Relaxed structures from a DFT study of an O vacancy in amorphous Ga-Zn oxide (Ga:Zn = 1:2)

They can include metastable forms and reference structures, such as a clean host or a free molecule. Learned potentials proposed many of the starting structures, and made any amorphous part.

A periodic cell (Ga24O83Zn48, charge +2), relaxed in r2SCAN:
155
Lattice="12.6194 0 0 0 12.6194 0 0 0 12.6194" pbc="T T T"
O 11.471 12.087 0.008
O 3.152 0.031 0.076
O 8.563 12.051 0.172
Zn 1.981 1.642 0.301
O 3.183 3.155 0.273
Ga 10.022 0.538 0.378
O 6.661 9.431 0.411
Zn 11.814 10.252 0.393
Ga 2.497 10.921 0.369
Zn 3.315 7.617 0.542
O 11.777 3.808 0.806
O 2.187 5.911 0.961
Zn 7.548 7.686 1.005
Zn 8.386 10.318 0.976
O 9.385 8.501 1.064
Zn 4.742 0.633 1.192
O 1.582 8.438 1.258
Ga 6.024 3.722 1.431
Ga 5.153 9.726 1.424
Ga 3.122 4.485 1.582
O 11.594 6.899 1.556
O 0.768 1.351 1.764
O 4.879 5.121 1.777
Ga 0.903 6.847 1.872
O 10.372 1.496 1.965
Ga 11.999 2.464 2.051
Zn 11.091 5.046 2.136
O 5.33 2.163 2.192
O 11.729 9.817 2.223
O 2.135 11.032 2.183
O 5.182 11.446 2.165
O 4.539 8.261 2.353
Ga 10.66 8.353 2.438
O 7.484 3.832 2.544
Zn 0.983 9.568 2.745
O 7.265 6.944 2.809
O 8.033 10.294 2.912
Zn 1.364 0.053 2.96
O 7.862 0.68 3.094
Zn 5.246 6.438 3.13
O 2.78 3.797 3.216
Zn 6.81 11.776 3.241
O 12.067 3.642 3.475
Ga 7.949 5.316 3.507
O 9.771 5.391 3.52
Ga 9.542 1.094 3.636
Zn 6.983 2.268 3.615
Zn 4.003 2.416 3.638
O 0.81 6.328 3.632
Zn 3.807 11.507 3.585
O 3.173 0.681 3.723
Zn 7.913 8.518 3.781
O 9.963 8.633 4.119
Zn 9.55 10.705 4.095
O 10.545 12.286 4.142
Zn 1.224 4.298 4.237
Zn 4.343 8.672 4.345
Zn 10.482 3.9 4.57
O 0.668 9.024 4.65
O 0.972 11.996 4.807
O 9.191 2.445 4.872
O 6.754 5.271 4.926
O 6.345 8.797 4.937
O 3.373 10.182 4.879
O 5.612 2.181 5.04
O 4.428 6.847 4.968
O 5.896 11.776 5.075
Ga 0.991 7.1 5.309
Zn 2.125 0.942 5.415
O 1.434 2.706 5.548
Zn 11.358 8.931 5.505
Ga 1.66 10.37 5.503
Zn 11.767 12.277 5.573
Zn 6.236 6.948 5.817
O 8.556 10.52 5.799
O 1.796 5.438 5.943
Ga 6.737 10.329 5.87
Ga 5.33 0.631 6.033
Zn 6.055 3.818 6.077
O 12.026 7.318 6.355
O 11.013 3.948 6.451
Zn 3.384 6.446 6.605
O 11.187 10.549 6.625
O 3.588 0.651 6.692
Zn 12.475 2.694 6.707
Zn 2.511 3.743 6.789
Zn 9.234 3.099 6.862
O 1.975 7.977 6.858
O 12.023 0.872 6.981
Zn 11.172 5.744 7.09
O 4.393 3.597 7.269
O 1.589 10.744 7.307
O 7.518 3.907 7.373
Ga 9.45 10.53 7.408
O 7.218 7.081 7.452
O 6.555 10.047 7.651
O 6.028 0.592 7.806
Zn 2.917 11.99 8.039
Ga 0.536 7.696 8.123
Ga 7.813 5.501 8.239
Zn 2.88 9.182 8.178
Zn 12.468 10.874 8.166
O 1.174 3.083 8.302
O 9.647 5.654 8.326
O 4.134 6.425 8.342
Zn 10.827 0.557 8.417
Zn 7.854 0.749 8.424
Zn 4.323 1.908 8.359
O 9.244 12.033 8.399
O 9.509 2.039 8.521
Ga 7.323 8.6 8.501
O 12.525 6.027 8.594
O 9.113 9.104 8.57
Zn 5.633 11.352 8.684
Zn 4.967 4.761 8.787
O 12.126 9.074 8.865
O 3.897 10.559 8.869
Ga 0.737 4.57 9.339
Zn 1.237 1.459 9.398
O 3.094 0.763 9.465
O 12.456 12.406 9.46
O 1.831 8.166 9.571
O 6.622 5.464 9.74
Zn 10.483 8.515 9.813
O 4.752 3.123 10.006
Ga 10.457 5.284 9.952
Zn 3.089 6.757 9.98
O 6.401 8.477 10.077
O 11.825 4.078 10.224
O 2.244 5.005 10.23
O 7.515 1.529 10.338
Ga 9.176 2.391 10.305
O 5.829 11.505 10.599
O 9.162 4.152 10.685
Zn 0.638 9.191 10.675
O 10.175 6.852 10.799
Ga 5.979 6.877 10.873
Zn 4.152 0.017 10.95
Ga 6.054 2.444 11.111
Zn 3.278 3.792 11.155
Zn 5.497 9.726 11.251
Ga 0.055 12.405 11.304
O 0.718 1.555 11.357
O 10.292 1.656 11.541
O 4.263 7.03 11.505
Zn 7.798 4.964 11.595
O 11.543 9.051 11.565
Zn 7.155 12.488 11.609
Zn 11.827 2.921 11.746
O 1.104 10.856 11.745
O 5.542 0.985 12.071
O 6.613 3.638 12.337
O 7.124 6.536 12.252
Zn 10.725 7.511 12.457
O 3.926 9.776 12.597

A periodic cell (Ga24O83Zn48, charge +2), relaxed in HSE06:
155
Lattice="12.6194 0 0 0 12.6194 0 0 0 12.6194" pbc="T T T"
O 3.151 0.035 0.068
O 8.567 12.049 0.163
Zn 1.968 1.642 0.303
O 3.163 3.161 0.276
Ga 10.019 0.538 0.372
O 6.658 9.43 0.418
Zn 11.822 10.267 0.383
Ga 2.499 10.93 0.363
Zn 3.314 7.608 0.547
O 11.749 3.801 0.806
O 2.182 5.907 0.973
Zn 7.551 7.68 0.998
Zn 8.379 10.319 0.978
O 9.387 8.5 1.066
Zn 4.753 0.626 1.18
O 1.589 8.427 1.272
Ga 6.011 3.727 1.435
Ga 5.149 9.729 1.423
Ga 3.115 4.482 1.587
O 11.599 6.902 1.564
O 0.75 1.356 1.763
O 4.869 5.12 1.786
Ga 0.905 6.845 1.882
O 10.369 1.483 1.963
Ga 11.983 2.466 2.048
Zn 11.09 5.051 2.14
O 5.324 2.164 2.184
O 11.735 9.815 2.208
O 2.119 11.041 2.169
O 5.179 11.443 2.168
O 4.549 8.27 2.358
Ga 10.665 8.361 2.431
O 7.468 3.838 2.54
Zn 0.982 9.566 2.744
O 7.271 6.944 2.807
O 8.035 10.297 2.912
Zn 1.345 0.057 2.957
O 7.859 0.673 3.098
Zn 5.247 6.443 3.136
O 2.785 3.797 3.218
Zn 6.804 11.77 3.257
O 12.067 3.644 3.466
Ga 7.945 5.314 3.503
O 9.759 5.378 3.518
Zn 3.766 11.505 3.548
Ga 9.537 1.089 3.634
Zn 6.975 2.259 3.594
Zn 4.001 2.406 3.63
O 0.813 6.335 3.639
O 3.155 0.682 3.713
Zn 7.923 8.521 3.774
O 9.975 8.636 4.11
Zn 9.546 10.706 4.101
O 10.536 12.288 4.147
Zn 1.231 4.294 4.241
Zn 4.365 8.681 4.35
Zn 10.487 3.895 4.567
O 0.672 9.027 4.653
O 0.969 11.997 4.808
O 9.203 2.438 4.867
O 6.756 5.273 4.921
O 6.365 8.798 4.943
O 3.365 10.184 4.856
O 5.619 2.172 5.037
O 4.444 6.861 4.981
O 5.921 11.772 5.095
Ga 0.987 7.096 5.317
Zn 2.129 0.943 5.412
Zn 11.364 8.925 5.506
Ga 1.663 10.372 5.497
O 1.433 2.704 5.56
Zn 11.765 12.275 5.574
Zn 6.258 6.951 5.814
O 8.568 10.505 5.808
O 1.808 5.443 5.942
Ga 6.754 10.324 5.88
Ga 5.339 0.627 6.031
Zn 6.06 3.81 6.07
O 11.013 3.955 6.447
O 12.027 7.314 6.356
Zn 3.384 6.462 6.605
O 11.186 10.546 6.63
O 3.599 0.646 6.679
Zn 12.474 2.693 6.716
Zn 2.502 3.75 6.799
Zn 9.242 3.1 6.859
O 1.968 7.978 6.857
O 11.999 0.878 6.979
Zn 11.171 5.743 7.107
O 4.393 3.59 7.267
O 1.595 10.744 7.297
O 7.524 3.917 7.362
Ga 9.454 10.529 7.415
O 7.226 7.08 7.462
O 6.572 10.039 7.655
O 6.03 0.588 7.803
Zn 2.93 11.991 8.023
Ga 0.542 7.695 8.124
Ga 7.815 5.5 8.239
Zn 2.867 9.191 8.189
Zn 12.476 10.868 8.16
O 1.168 3.095 8.317
O 9.644 5.651 8.342
O 4.122 6.408 8.349
Zn 10.818 0.555 8.42
Zn 7.854 0.755 8.426
Zn 4.333 1.902 8.353
O 9.237 12.031 8.396
O 9.497 2.039 8.526
Ga 7.335 8.598 8.507
O 12.541 6.028 8.586
O 9.118 9.11 8.58
Zn 5.643 11.338 8.684
Zn 4.969 4.753 8.781
O 12.137 9.071 8.868
O 3.904 10.566 8.85
Zn 1.244 1.464 9.403
Ga 0.731 4.578 9.353
O 3.096 0.763 9.454
O 12.454 12.403 9.456
O 1.834 8.166 9.571
O 6.621 5.463 9.735
Zn 10.492 8.519 9.82
O 4.75 3.12 10.014
Ga 10.441 5.285 9.969
Zn 3.083 6.747 9.986
O 6.409 8.473 10.076
O 11.818 4.095 10.232
O 7.512 1.54 10.341
Ga 9.17 2.395 10.305
O 2.224 5.006 10.259
O 5.833 11.499 10.598
O 9.156 4.15 10.697
Zn 0.641 9.189 10.677
O 10.193 6.855 10.804
Zn 4.152 0.008 10.943
Ga 5.981 6.876 10.866
Ga 6.048 2.441 11.115
Zn 3.283 3.796 11.159
Zn 5.522 9.724 11.262
Ga 0.053 12.407 11.293
O 0.711 1.552 11.353
O 10.28 1.66 11.54
O 4.27 7.034 11.502
Zn 7.777 4.95 11.599
O 11.55 9.052 11.567
Zn 7.162 12.493 11.595
Zn 11.815 2.926 11.743
O 1.105 10.864 11.746
O 5.545 0.978 12.061
O 7.136 6.544 12.233
O 6.587 3.638 12.34
Zn 10.733 7.52 12.46
O 3.927 9.788 12.602
O 11.464 12.091 12.605

A periodic cell (Ga24O83Zn48, charge +2), relaxed in r2SCAN:
155
Lattice="12.6194 0 0 0 12.6194 0 0 0 12.6194" pbc="T T T"
O 3.196 0.12 0.013
O 11.542 12.182 0.001
O 8.627 12.133 0.153
Zn 2 1.675 0.254
O 3.229 3.179 0.295
O 6.731 9.531 0.321
Ga 2.552 11.001 0.29
Ga 10.079 0.619 0.366
Zn 11.854 10.334 0.367
Zn 3.459 7.601 0.655
O 11.81 3.881 0.796
Zn 8.453 10.378 0.927
O 2.229 5.905 0.982
Zn 7.546 7.764 0.974
O 9.46 8.605 1.007
Zn 4.785 0.702 1.147
O 1.652 8.446 1.225
Ga 5.2 9.866 1.292
Ga 6.093 3.776 1.386
O 11.636 6.954 1.547
Ga 3.211 4.515 1.563
O 0.884 1.482 1.807
O 4.959 5.173 1.797
Ga 0.942 6.881 1.852
O 10.452 1.561 1.96
Ga 12.065 2.545 2.043
Zn 11.102 5.115 2.132
O 2.196 11.087 2.107
O 5.242 11.556 2.103
O 5.385 2.227 2.161
O 4.547 8.423 2.176
O 11.825 9.879 2.189
Ga 10.713 8.444 2.394
O 7.562 3.869 2.484
O 7.544 7.043 2.737
Zn 1.08 9.599 2.696
Zn 1.434 0.078 2.915
O 8.098 10.366 2.871
O 7.939 0.737 3.073
Zn 6.873 11.839 3.173
O 3.141 4.101 3.399
Ga 7.96 5.399 3.404
O 12.175 3.726 3.464
O 9.793 5.38 3.541
Ga 9.619 1.134 3.624
Zn 7.06 2.324 3.575
Zn 4.086 2.418 3.635
O 0.925 6.364 3.624
Zn 3.895 11.521 3.56
O 3.244 0.713 3.689
Zn 4.768 5.533 3.709
Zn 7.991 8.585 3.735
Zn 4.436 8.58 4.097
O 10.054 8.718 4.089
Zn 9.602 10.761 4.073
O 10.622 12.326 4.117
Zn 1.323 4.377 4.241
Zn 10.564 3.93 4.555
O 0.747 9.054 4.618
O 6.565 5.264 4.743
O 3.462 10.119 4.771
O 1.07 12.007 4.769
O 9.276 2.473 4.867
O 6.374 8.803 4.851
O 5.691 2.208 5.013
O 5.924 11.808 5.008
O 4.357 6.863 5.055
Ga 1.058 7.159 5.298
Zn 2.184 0.961 5.386
O 1.54 2.752 5.49
Zn 11.441 8.987 5.462
Ga 1.786 10.374 5.463
Zn 11.866 12.295 5.53
Zn 6.253 6.998 5.727
Ga 6.746 10.339 5.787
O 8.571 10.552 5.757
Ga 5.393 0.654 5.996
O 1.83 5.488 5.976
Zn 6.11 3.815 6.087
O 12.085 7.371 6.334
O 11.104 3.988 6.434
O 11.232 10.598 6.589
O 3.653 0.686 6.66
Zn 12.567 2.739 6.655
Zn 3.375 6.524 6.732
Zn 9.323 3.131 6.826
Zn 2.576 3.792 6.777
O 12.114 0.915 6.926
O 2.01 8.046 6.876
Zn 11.235 5.792 7.051
O 4.459 3.647 7.26
O 7.617 3.999 7.264
O 1.665 10.788 7.265
O 7.243 7.114 7.361
Ga 9.487 10.57 7.353
O 6.54 10.065 7.566
O 6.092 0.645 7.762
Zn 2.967 12.04 8.021
Ga 0.566 7.748 8.118
Zn 12.531 10.922 8.117
Ga 7.871 5.565 8.191
Zn 2.917 9.24 8.226
Zn 10.89 0.605 8.343
Zn 4.377 1.947 8.331
O 1.247 3.138 8.266
O 9.7 5.731 8.279
O 9.306 12.081 8.341
Zn 7.915 0.788 8.401
O 4.129 6.462 8.448
Ga 7.336 8.637 8.421
O 9.572 2.083 8.485
O 9.125 9.151 8.521
O 12.566 6.073 8.585
Zn 5.688 11.402 8.614
Zn 5.004 4.809 8.799
O 12.161 9.137 8.835
O 3.946 10.626 8.892
Ga 0.779 4.607 9.318
O 3.146 0.819 9.432
Zn 1.289 1.51 9.363
O 12.508 12.467 9.411
O 1.855 8.209 9.585
O 6.676 5.52 9.683
Zn 10.507 8.585 9.775
Ga 10.517 5.347 9.901
O 4.783 3.167 9.995
O 6.381 8.522 9.977
Zn 3.073 6.792 10.086
O 11.85 4.095 10.164
O 7.577 1.606 10.294
Ga 9.242 2.459 10.265
O 2.232 5.03 10.297
O 5.936 11.602 10.513
O 9.203 4.223 10.622
Zn 0.66 9.249 10.666
Ga 6.006 6.938 10.828
O 10.269 6.912 10.757
Zn 4.231 0.055 10.907
Ga 6.115 2.502 11.077
Zn 5.552 9.818 11.142
Zn 3.324 3.819 11.16
O 0.75 1.624 11.319
Ga 0.088 12.469 11.257
O 10.335 1.737 11.528
Zn 7.852 5.05 11.541
O 4.319 7.023 11.55
O 11.557 9.148 11.528
Zn 7.234 12.553 11.574
Zn 11.867 3.003 11.732
O 1.138 10.928 11.696
O 5.615 1.043 12.041
O 7.243 6.668 12.139
O 6.636 3.74 12.279
Zn 10.75 7.596 12.426
O 4.01 9.953 12.445

A periodic cell (Ga24O83Zn48, charge +2), relaxed in HSE06:
155
Lattice="12.6194 0 0 0 12.6194 0 0 0 12.6194" pbc="T T T"
O 3.195 0.129 0.005
O 8.63 12.133 0.144
Zn 1.99 1.676 0.258
O 3.209 3.187 0.301
O 6.731 9.531 0.329
Ga 2.557 11.015 0.282
Ga 10.076 0.621 0.359
Zn 11.855 10.348 0.357
Zn 3.464 7.584 0.671
O 11.784 3.875 0.799
Zn 8.448 10.383 0.931
O 2.226 5.898 1
Zn 7.563 7.758 0.962
O 9.469 8.611 1.006
Zn 4.798 0.696 1.133
O 1.663 8.432 1.244
Ga 5.198 9.87 1.289
Ga 6.082 3.783 1.387
Ga 3.207 4.51 1.573
O 11.642 6.957 1.557
O 0.858 1.478 1.798
O 4.949 5.17 1.802
Ga 0.945 6.877 1.865
O 10.448 1.549 1.958
Ga 12.049 2.546 2.04
O 5.38 2.229 2.15
Zn 11.1 5.12 2.138
O 2.183 11.098 2.093
O 5.242 11.555 2.103
O 4.551 8.435 2.177
O 11.833 9.878 2.173
Ga 10.72 8.453 2.388
O 7.547 3.874 2.48
O 7.566 7.042 2.729
Zn 1.081 9.598 2.692
Zn 1.41 0.083 2.913
O 8.099 10.37 2.873
O 7.936 0.73 3.077
Zn 6.866 11.832 3.194
O 3.148 4.096 3.402
Ga 7.957 5.397 3.4
O 12.176 3.722 3.457
O 9.783 5.362 3.542
Zn 3.845 11.517 3.51
Ga 9.614 1.128 3.621
Zn 7.052 2.314 3.551
Zn 4.091 2.406 3.629
O 0.925 6.365 3.634
O 3.225 0.717 3.677
Zn 4.762 5.53 3.719
Zn 8 8.587 3.726
Zn 4.449 8.588 4.103
O 10.067 8.723 4.079
Zn 9.596 10.76 4.082
O 10.612 12.325 4.119
Zn 1.327 4.374 4.249
Zn 10.57 3.922 4.554
O 0.751 9.054 4.62
O 6.566 5.263 4.738
O 3.451 10.127 4.747
O 1.064 12.009 4.769
O 9.292 2.462 4.864
O 6.39 8.801 4.854
O 5.698 2.197 5.008
O 5.952 11.802 5.029
O 4.37 6.873 5.061
Ga 1.053 7.155 5.306
Zn 2.189 0.963 5.38
O 1.537 2.751 5.505
Zn 11.446 8.98 5.464
Ga 1.784 10.376 5.456
Zn 11.859 12.295 5.53
Zn 6.269 6.999 5.722
Ga 6.76 10.329 5.795
O 8.58 10.531 5.768
Ga 5.402 0.647 5.993
O 1.842 5.494 5.977
Zn 6.117 3.803 6.084
O 12.085 7.367 6.336
O 11.103 3.995 6.433
O 3.664 0.681 6.645
O 11.23 10.594 6.594
Zn 12.564 2.737 6.667
Zn 3.375 6.544 6.729
Zn 9.331 3.131 6.824
Zn 2.566 3.798 6.789
O 12.086 0.921 6.923
O 2.002 8.049 6.875
Zn 11.233 5.792 7.068
O 4.46 3.639 7.259
O 7.623 4.007 7.256
O 1.668 10.79 7.253
O 7.248 7.111 7.369
Ga 9.491 10.566 7.361
O 6.548 10.049 7.567
O 6.094 0.64 7.757
Zn 2.977 12.043 8.003
Ga 0.572 7.748 8.12
Zn 12.538 10.916 8.109
Ga 7.871 5.563 8.192
Zn 2.904 9.251 8.234
Zn 10.88 0.602 8.349
Zn 4.388 1.941 8.326
O 1.239 3.15 8.283
O 9.696 5.732 8.294
O 9.298 12.076 8.339
Zn 7.915 0.792 8.403
Ga 7.346 8.632 8.426
O 9.561 2.082 8.491
O 4.119 6.446 8.45
O 9.127 9.155 8.531
O 12.58 6.076 8.579
Zn 5.697 11.386 8.611
Zn 5.004 4.802 8.794
O 12.172 9.135 8.839
O 3.949 10.636 8.873
Ga 0.773 4.619 9.334
O 3.15 0.82 9.421
Zn 1.299 1.518 9.374
O 12.507 12.465 9.408
O 1.86 8.212 9.585
O 6.674 5.521 9.678
Zn 10.515 8.59 9.782
Ga 10.502 5.351 9.917
O 4.781 3.168 10.005
O 6.39 8.516 9.978
Zn 3.072 6.788 10.088
O 11.845 4.119 10.176
O 7.572 1.618 10.295
Ga 9.236 2.465 10.265
O 2.217 5.034 10.319
O 5.945 11.596 10.507
O 9.197 4.223 10.631
Zn 0.667 9.251 10.668
Ga 6.007 6.937 10.825
O 10.283 6.916 10.764
Zn 4.232 0.044 10.898
Ga 6.108 2.499 11.08
Zn 3.327 3.83 11.168
Zn 5.587 9.819 11.156
Ga 0.087 12.471 11.246
O 0.743 1.621 11.318
O 10.322 1.745 11.529
Zn 7.832 5.035 11.545
O 4.324 7.028 11.548
O 11.569 9.147 11.531
Zn 7.242 12.56 11.559
Zn 11.853 3.01 11.73
O 1.141 10.938 11.696
O 5.617 1.034 12.028
O 7.245 6.666 12.129
O 6.619 3.734 12.283
Zn 10.767 7.603 12.43
O 4.019 9.98 12.445
O 11.529 12.184 12.592

A periodic cell (Ga24O83Zn48, charge +2), relaxed in r2SCAN:
155
Lattice="12.6194 0 0 0 12.6194 0 0 0 12.6194" pbc="T T T"
O 8.508 12.09 0.025
O 3.163 0.041 0.128
Ga 9.959 0.574 0.165
Zn 2.033 1.724 0.173
O 3.15 3.284 0.247
Zn 11.903 10.407 0.29
Ga 2.512 10.847 0.349
Zn 3.51 7.554 0.436
O 1.705 8.549 0.398
O 6.698 9.461 0.422
O 11.88 3.775 0.914
Zn 8.41 10.409 0.933
Zn 7.619 7.743 0.952
O 9.45 8.609 1.02
Zn 4.791 0.558 1.139
O 2.268 6.049 1.17
Ga 5.172 9.761 1.438
Ga 5.962 3.596 1.548
O 11.739 7.082 1.492
O 0.777 1.26 1.568
Ga 1.015 7.311 1.615
Ga 3.072 4.494 1.679
O 10.245 1.406 1.774
Ga 11.895 2.234 1.92
O 4.849 5.019 1.95
Zn 11.369 5.209 2.12
O 4.479 8.191 2.147
O 11.925 9.832 2.065
O 5.285 2.016 2.236
O 2.179 10.956 2.169
O 5.194 11.443 2.257
Ga 10.729 8.508 2.388
Zn 1.782 0.169 2.644
O 7.467 3.801 2.573
O 7.346 6.978 2.71
O 8.072 10.389 2.848
O 2.675 3.462 3.123
Zn 0.906 9.865 3.112
Zn 5.378 6.428 3.178
Zn 6.872 11.902 3.177
O 8.038 0.683 3.381
Ga 8.009 5.34 3.418
O 9.825 5.38 3.362
O 1.393 7.788 3.44
O 0.043 5.155 3.638
Ga 9.816 1.208 3.666
Zn 4.025 2.234 3.72
O 11.755 2.507 3.726
Zn 8.034 8.572 3.694
Zn 3.406 8.275 3.822
Zn 7.301 2.356 3.892
Zn 0.948 3.442 3.942
Zn 4.041 11.426 3.914
O 10.732 12.289 4.038
O 3.022 0.485 4.06
O 10.033 8.806 4.056
Zn 9.495 10.881 4.104
Zn 10.656 4.001 4.443
Ga 0.687 6.463 4.734
O 9.161 2.593 4.834
O 6.709 5.416 4.791
O 3.254 9.938 4.779
O 4.397 6.965 4.874
O 6.56 8.846 4.862
O 0.329 10.257 4.907
O 5.649 2.251 5.055
O 5.76 11.806 5.076
Zn 11.424 9.047 5.54
Zn 11.869 12.016 5.517
O 1.5 2.568 5.598
Zn 6.221 7.141 5.709
Zn 2.069 0.747 5.816
O 12.041 7.268 5.829
Ga 6.752 10.37 5.803
O 8.528 10.838 5.827
O 1.878 5.618 5.874
Ga 1.862 10.031 5.94
Zn 6.028 3.986 6.001
Ga 5.431 0.722 6.097
O 11.095 4.073 6.362
Zn 3.276 6.775 6.458
Zn 12.426 2.697 6.63
Zn 2.49 3.904 6.573
O 11.993 0.851 6.745
O 11.11 10.595 6.749
Zn 9.292 3.244 6.75
O 3.74 0.851 6.865
O 1.567 11.593 6.921
Zn 11.262 5.915 6.982
O 2.064 8.497 6.991
O 4.349 3.875 7.215
O 7.549 4.013 7.238
O 7.211 7.15 7.384
Ga 9.395 10.664 7.454
O 6.554 10.059 7.592
O 6.193 0.594 7.785
Ga 7.854 5.577 8.136
Zn 12.567 11.024 8.117
O 1.1 3.175 8.209
O 9.705 5.736 8.223
Zn 2.969 12.065 8.184
Zn 10.881 0.635 8.277
O 4.034 6.844 8.272
Ga 0.814 7.908 8.29
Zn 7.961 0.867 8.374
Zn 4.239 2.129 8.354
O 9.586 2.169 8.425
O 0.091 6.219 8.388
Ga 7.363 8.648 8.457
Zn 3.622 8.772 8.497
O 9.307 12.133 8.523
Zn 4.93 5.048 8.65
O 9.127 9.195 8.583
Zn 5.691 11.42 8.613
O 12.271 9.22 8.736
O 3.942 10.563 8.719
Ga 0.721 4.69 9.21
Zn 1.252 1.613 9.353
O 12.545 12.581 9.35
O 3.095 0.872 9.534
O 6.585 5.538 9.584
Zn 10.662 8.707 9.734
O 1.982 8.205 9.768
O 4.788 3.256 9.936
Ga 10.408 5.433 9.907
O 6.337 8.531 9.996
O 2.295 4.968 10.077
Zn 3.08 6.691 10.137
Ga 9.221 2.53 10.2
O 11.854 4.324 10.234
O 7.55 1.687 10.298
O 5.819 11.581 10.526
O 9.111 4.292 10.608
O 10.25 7.027 10.695
Ga 6.121 6.893 10.805
Zn 4.15 0.068 10.978
Ga 6.061 2.556 11.07
Zn 3.346 3.855 11.13
Zn 0.937 9.01 11.172
Ga 0.113 12.514 11.201
O 0.72 1.694 11.295
Zn 5.662 9.824 11.276
O 10.316 1.839 11.468
O 4.419 6.818 11.495
O 11.641 9.141 11.492
Zn 7.154 12.603 11.455
Zn 11.868 3.089 11.73
O 1.149 11.009 11.716
Zn 7.841 4.905 11.796
O 5.545 1.076 12.015
O 7.381 6.655 12.093
O 6.527 3.694 12.41
Zn 10.726 7.671 12.383
O 11.399 12.143 12.372
O 4.076 9.921 12.531

A periodic cell (Ga24O83Zn48, charge +2), relaxed in HSE06:
155
Lattice="12.6194 0 0 0 12.6194 0 0 0 12.6194" pbc="T T T"
O 8.517 12.086 0.015
O 3.169 0.064 0.12
Ga 9.96 0.572 0.165
Zn 2.024 1.738 0.172
O 3.141 3.296 0.251
Zn 11.918 10.415 0.282
Ga 2.526 10.886 0.342
Zn 3.504 7.52 0.445
O 1.704 8.508 0.393
O 6.69 9.46 0.428
O 11.851 3.769 0.917
Zn 7.619 7.741 0.941
Zn 8.401 10.408 0.93
O 9.449 8.608 1.016
Zn 4.81 0.556 1.128
O 2.264 6.032 1.191
Ga 5.156 9.761 1.425
Ga 5.959 3.598 1.545
O 11.736 7.083 1.496
O 0.786 1.289 1.584
Ga 1.012 7.294 1.619
Ga 3.076 4.485 1.692
O 10.252 1.393 1.778
Ga 11.89 2.236 1.926
O 4.85 5.017 1.951
Zn 11.371 5.21 2.132
O 4.475 8.195 2.135
O 11.922 9.83 2.055
O 2.157 10.963 2.15
O 5.28 2.023 2.227
O 5.186 11.436 2.254
Ga 10.73 8.514 2.376
Zn 1.775 0.164 2.64
O 7.462 3.808 2.565
O 7.356 6.973 2.704
O 8.077 10.386 2.846
O 2.692 3.473 3.146
Zn 0.9 9.86 3.106
Zn 5.385 6.413 3.191
Zn 6.866 11.876 3.19
O 8.016 0.679 3.341
Ga 8.01 5.338 3.413
O 9.82 5.351 3.37
O 1.391 7.791 3.434
Ga 9.785 1.183 3.649
O 0.063 5.169 3.624
Zn 4.033 2.226 3.716
O 11.777 2.52 3.722
Zn 8.039 8.567 3.683
Zn 3.412 8.275 3.811
Zn 7.297 2.349 3.87
Zn 0.956 3.452 3.946
Zn 4.045 11.429 3.92
O 10.04 8.801 4.045
O 10.709 12.286 4.046
O 3.022 0.484 4.054
Zn 9.489 10.863 4.119
Zn 10.643 3.966 4.445
Ga 0.685 6.47 4.729
O 9.157 2.561 4.826
O 6.707 5.415 4.78
O 3.235 9.94 4.761
O 4.408 6.981 4.877
O 6.585 8.844 4.87
O 0.324 10.26 4.903
O 5.663 2.24 5.057
O 5.765 11.794 5.081
Zn 11.43 9.041 5.534
Zn 11.839 12.025 5.528
O 1.501 2.578 5.613
Zn 6.241 7.143 5.708
Zn 2.101 0.768 5.812
O 12.036 7.26 5.822
Ga 6.756 10.361 5.816
O 8.524 10.839 5.844
O 1.885 5.641 5.866
Ga 1.853 10.041 5.929
Zn 6.032 3.977 5.998
Ga 5.45 0.715 6.099
O 11.088 4.064 6.36
Zn 3.277 6.8 6.452
Zn 12.429 2.692 6.642
Zn 2.48 3.931 6.569
Zn 9.294 3.232 6.748
O 11.106 10.59 6.748
O 11.98 0.85 6.76
O 3.764 0.857 6.867
O 1.572 11.598 6.913
Zn 11.263 5.905 6.984
O 2.052 8.515 6.992
O 4.345 3.883 7.214
O 7.556 4.022 7.223
O 7.22 7.145 7.39
Ga 9.4 10.66 7.462
O 6.543 10.031 7.593
O 6.225 0.556 7.764
Ga 7.859 5.573 8.134
Zn 12.573 11.023 8.112
O 1.095 3.186 8.228
O 9.704 5.731 8.234
Zn 2.978 12.072 8.171
Zn 10.878 0.632 8.297
O 4.026 6.855 8.271
Ga 0.807 7.911 8.289
Zn 7.973 0.86 8.379
Zn 4.208 2.154 8.357
O 9.58 2.166 8.434
O 0.102 6.217 8.38
Ga 7.366 8.639 8.464
Zn 3.583 8.792 8.495
O 9.314 12.122 8.533
Zn 4.929 5.063 8.639
O 9.121 9.198 8.588
Zn 5.701 11.405 8.614
O 12.262 9.217 8.721
O 3.943 10.577 8.721
Ga 0.717 4.699 9.226
Zn 1.247 1.615 9.364
O 12.546 12.574 9.358
O 3.092 0.879 9.527
O 6.583 5.541 9.569
Zn 10.663 8.71 9.737
O 1.973 8.213 9.761
O 4.785 3.262 9.948
Ga 10.399 5.436 9.917
O 6.358 8.519 10.01
O 2.276 4.984 10.103
Zn 3.076 6.702 10.126
Ga 9.214 2.535 10.204
O 11.849 4.339 10.243
O 7.546 1.698 10.295
O 5.831 11.577 10.525
O 9.112 4.291 10.622
O 10.261 7.028 10.699
Ga 6.123 6.88 10.804
Zn 4.16 0.069 10.967
Ga 6.058 2.556 11.068
Zn 3.36 3.892 11.144
Zn 0.951 9.003 11.194
Ga 0.112 12.514 11.202
O 0.709 1.691 11.298
Zn 5.678 9.824 11.277
Zn 7.165 12.61 11.443
O 10.3 1.842 11.473
O 4.419 6.81 11.485
O 11.651 9.145 11.49
Zn 11.853 3.095 11.732
O 1.151 11.016 11.727
Zn 7.853 4.89 11.832
O 5.554 1.072 12.004
O 7.372 6.636 12.097
O 6.526 3.684 12.412
Zn 10.737 7.682 12.382
O 11.403 12.152 12.372
O 4.072 9.947 12.523
